Orthorhombic BaGa2SeSTe2 from first principles

BaGa2SeSTe2 was derived from BaGa2Se2Te2 (Cccm; itself a constructed crystal) by replacing 50% of the Se by S in an ordered pattern.

How was it computed?
Our DFT code relaxed the cell in r2SCAN, with our DFT code's soft PAW datasets, plane waves to 500 eV, Gaussian smearing of 0.02 eV. That geometry also served for the hybrid HSE06 (our DFT code). A copy was also relaxed with PBEsol (our DFT code).

Computing times, on virtual CPUs of a shared AMD EPYC server
Method | k-points | One run
r2SCAN (our DFT code) | 5×5×3 | 3.2 min on 1 CPU
PBEsol (our DFT code) | 5×5×3 | 2.1 min on 1 CPU
r2SCAN+D3(BJ)-ATM (our DFT code) | 5×5×3 | 91 s on 1 CPU
TASK (GPAW) | 5×5×3 | not given
PBE0 (our DFT code) | 3×3×2 | 1.7 min on 2 CPUs
HSE06 (our DFT code) | 3×3×2 | 98 s on 2 CPUs
One run is the wall time to compute the 14-atom cell from scratch, at fixed geometry with those k-points, plus any analysis of its bands, orbitals and charges, which differs between methods.

Spin-orbit coupling is left out of the properties listed below, though the crystal holds Te. The formation energy's elemental references include the S8 molecule.

Where are the atoms?
The crystal is orthorhombic (Ama2). Its primitive cell in extended XYZ format, in Å:
14
Lattice="3.265 -5.9388 0 3.265 5.9388 0 0 0 11.6892" pbc="T T T"
Ga 3.406 -2.814 0
Ga 3.201 2.873 0
Ga 3.329 2.873 5.845
Ga 3.124 -2.814 5.845
Se 1.542 1.112 0
Se 4.988 1.112 5.845
S 5.063 -1.222 0
S 1.467 -1.222 5.845
Te 4.865 -2.942 3.868
Te 4.865 -2.942 7.821
Te 1.665 -2.942 1.977
Te 1.665 -2.942 9.712
Ba 3.265 5.935 2.922
Ba 3.265 5.935 8.767

What does the calculation predict?
Band gap (eV): r2SCAN gives 1.52, HSE06 gives 2.02, PBEsol gives 1.09
Formation energy (eV/atom): r2SCAN gives −1.123, PBEsol gives −0.935
Volume per atom (Å³): r2SCAN gives 32.38, PBEsol gives 30.79
Mean static permittivity: r2SCAN gives 10.7

In r2SCAN the gap is indirect; the valence edge is mainly Te p and Se p. PBE0 typically makes a semiconductor's gap 0.5 eV too wide. The hybrid PBE0 in our DFT code disagrees on the band gap, giving 2.68 eV.

What is known of its stability?
At 0 K, r2SCAN finds no imaginary vibration at the zone centre.